Relaxed surfaces of Y3Ni2Ga7 (Cmmm)

Miller indices refer to the conventional cell with roughly a = 4.2 Å, b = 25.8 Å, c = 4.2 Å. A slab's termination, or an adsorbate's site, needn't be the most stable one. Unless it was free, the lattice is the bulk crystal's, which may come from another functional.

A (010) slab (7 Ga, 2 Ni and 3 Y atoms), relaxed in r2SCAN with the first 4 atoms held:
12
Lattice="4.1403 0 0 0 4.1479 0 0 0 25.8559" pbc="T T F"
Ni 0 0 10.973
Y 2.07 2.074 12.289
Ga 0 0 13.319
Ga 2.07 0 14.734
Y 0 0 7.655
Ga 2.07 2.074 7.957
Ga 2.07 0 9.838
Ga 0 2.074 9.837
Y 0 2.074 15.693
Ni 2.07 0 17.085
Ga 0 0 17.992
Ga 2.07 2.074 17.981

A (151) slab (35 Ga, 10 Ni and 15 Y atoms), relaxed in r2SCAN:
60
Lattice="5.8606 0 0 -1.4518 14.7073 0 0 0 27.235" pbc="T T F"
Ni 0.005 2.817 8.15
Ga 1.485 1.035 8.257
Ga 4.377 1.041 8.273
Ga 4.413 13.54 8.306
Ga 4.166 6.818 8.417
Y 2.949 3.916 8.513
Y 1.478 13.19 8.477
Ga 0.038 10.58 8.649
Ga 0.008 5.032 8.744
Ga 2.805 10.529 8.725
Y 1.337 7.7 8.937
Ni 4.4 8.918 9.395
Ni 2.917 1.464 10.198
Y -0.018 2.559 10.794
Ga -0.013 14.421 10.807
Ga 2.944 14.424 10.811
Ga 1.435 5.427 10.865
Y 4.391 11.824 10.978
Ga 1.46 11.873 11.079
Ga 2.909 9.161 11.212
Ga -0.035 9.173 11.259
Ga 2.916 3.475 11.429
Y 4.387 6.294 11.44
Ni 1.455 7.489 12.023
Ni 4.4 14.674 12.67
Y 2.924 1.086 13.327
Ga 4.397 3.956 13.362
Ga -0.001 12.956 13.374
Ga 2.944 12.954 13.376
Y 1.462 10.328 13.617
Ga 4.393 10.328 13.617
Ga -0.02 1.994 13.873
Y 1.453 4.864 13.908
Ga -0.019 7.703 13.859
Ga 2.926 7.7 13.861
Ni 4.385 5.983 14.565
Ni 1.47 13.168 15.212
Ga 1.461 2.474 15.806
Y 4.398 14.363 15.795
Ga 0.016 11.496 16.023
Ga 2.96 11.484 15.976
Ga 1.465 8.784 16.155
Y 4.394 8.833 16.257
Ga 2.942 0.523 16.37
Y 4.395 3.39 16.441
Ga -0.019 6.232 16.424
Ga 2.938 6.236 16.428
Ni 1.46 4.485 17.037
Ni 4.386 11.739 17.84
Y 1.588 12.957 18.298
Ga 4.368 0.917 18.491
Ga 0.12 10.128 18.51
Ga 2.887 10.077 18.586
Y 1.428 2.034 18.722
Y 1.447 7.467 18.758
Ga -1.241 13.839 18.818
Ga 4.372 7.117 18.929
Ga 0 4.909 18.962
Ga 2.892 4.914 18.978
Ni 4.372 3.133 19.085

A (131) slab (56 Ga, 16 Ni and 24 Y atoms), relaxed in r2SCAN:
96
Lattice="5.8606 0 0 -2.9143 26.9783 0 0 0 26.3815" pbc="T T F"
Ga 2.911 25.611 7.638
Y -0.014 26.147 7.75
Ga 3.127 9.771 8.326
Ga -0.216 9.767 8.357
Ga -1.394 23.586 8.453
Ga 1.343 23.584 8.506
Ga 1.324 6.072 8.607
Ga 2.72 19.88 8.855
Y 4.328 7.005 8.964
Ni 2.916 2.03 9.068
Ni 1.464 8.334 9.093
Ni -1.447 15.897 9.151
Y -0.115 20.844 9.205
Y 0.016 3.259 9.347
Ga 2.948 4.327 9.312
Ga 4.397 11.933 9.316
Y 1.493 16.993 9.345
Ga -1.43 18.167 9.395
Ni 2.931 22.099 9.495
Ga -0.026 14.118 9.566
Ga 2.981 14.128 9.593
Ga 4.495 0.497 9.744
Ga 1.339 0.497 9.765
Y 1.47 11.586 10.075
Ga -0.01 25.181 10.631
Y 2.925 25.04 10.75
Ga 0.033 8.915 10.912
Ga 2.875 8.923 10.926
Ga 4.363 5.19 11.33
Ni 1.456 14.814 11.335
Ga -1.478 22.582 11.322
Ga 1.439 22.556 11.278
Ga -0.01 18.864 11.446
Ni -0.029 1.178 11.594
Y 1.449 6.183 11.673
Y -1.47 16.023 11.82
Y 2.908 2.425 11.873
Y 2.947 19.805 11.933
Ni 4.398 7.435 11.973
Ga -0.009 13.166 12.23
Ga 2.923 13.18 12.245
Ga -0.045 3.41 12.338
Ga 1.444 16.999 12.28
Ni -0.006 21.045 12.35
Ga -1.452 26.675 12.676
Ga 1.442 26.671 12.689
Ga 1.458 10.655 12.844
Y 4.388 10.632 12.882
Y -0.001 24.107 13.499
Ga 2.929 24.083 13.538
Ga -0.021 8.063 13.705
Ga 2.945 8.068 13.692
Ga 1.486 4.35 14.043
Ni -1.467 13.693 14.031
Ga 2.943 17.74 14.101
Ga 1.465 21.559 14.137
Ga -1.464 21.573 14.151
Ni 2.903 0.325 14.409
Y 1.44 14.933 14.448
Y 4.394 5.335 14.508
Y -0.003 18.715 14.562
Y -0.008 1.577 14.709
Ni 1.47 6.583 14.788
Ga -1.463 15.874 14.936
Ni 2.931 19.924 15.047
Ga 2.939 2.57 15.051
Ga 0.005 12.156 15.059
Ga 2.949 12.182 15.104
Ga -1.506 25.823 15.469
Ga 1.512 25.816 15.455
Y 1.463 9.698 15.631
Ga 4.398 9.557 15.751
Y 2.917 23.152 16.306
Ga 0.102 7.263 16.617
Ga 2.806 7.263 16.637
Ga -1.447 20.621 16.816
Ga 1.406 20.611 16.789
Ni 1.456 12.639 16.887
Y 1.425 4.501 17.035
Ga -0.043 16.572 16.986
Y 2.895 17.746 17.037
Ga 4.354 3.433 17.069
Ga -0.01 22.805 17.065
Y -1.358 13.894 17.177
Ni -0.026 18.841 17.231
Ni 4.386 5.73 17.313
Ni 2.923 26.405 17.289
Y 2.974 0.756 17.417
Ga 1.667 14.858 17.527
Ga 0.118 1.688 17.775
Ga -0.079 11.152 17.929
Ga 3.044 11.155 17.875
Ga -1.257 24.971 18.025
Ga 1.261 24.968 18.055
Y 4.402 8.591 18.632
Ga 1.477 9.128 18.743

A (001) slab (21 Ga, 6 Ni and 9 Y atoms), relaxed in r2SCAN with the first 12 atoms held:
36
Lattice="4.1403 0 0 2.0702 12.7529 0 0 0 25.6697" pbc="T T F"
Ga 2.07 0 11.798
Ga 4.14 2.201 11.798
Y 2.07 4.639 11.798
Y 4.14 8.114 11.798
Ga 2.07 10.552 11.798
Y 0 0 13.872
Ga 2.07 2.197 13.872
Ni 4.14 3.323 13.872
Ga 4.14 5.669 13.872
Ga 2.07 7.084 13.872
Ni 2.07 9.43 13.872
Ga 4.14 10.556 13.872
Ga 4.141 1.891 7.433
Ga 2.069 10.862 7.433
Ga 2.07 0 7.543
Y 2.07 4.194 7.943
Y 4.141 8.559 7.943
Ni 4.14 3.256 9.611
Ga 4.14 5.675 9.568
Ga 2.07 7.078 9.568
Ni 2.07 9.497 9.611
Y 0 0 9.795
Ga 2.07 2.063 9.912
Ga 4.141 10.69 9.912
Ga 4.141 2.106 15.929
Ga 2.07 10.647 15.929
Y 2.07 4.558 15.955
Y 4.14 8.195 15.955
Ga 2.07 0 16.059
Ga 4.14 5.673 17.81
Ga 2.071 7.08 17.81
Ni 4.142 3.325 17.856
Ni 2.069 9.428 17.856
Ga 2.071 2.212 18.12
Ga 4.14 10.541 18.12
Y 0 0 18.169
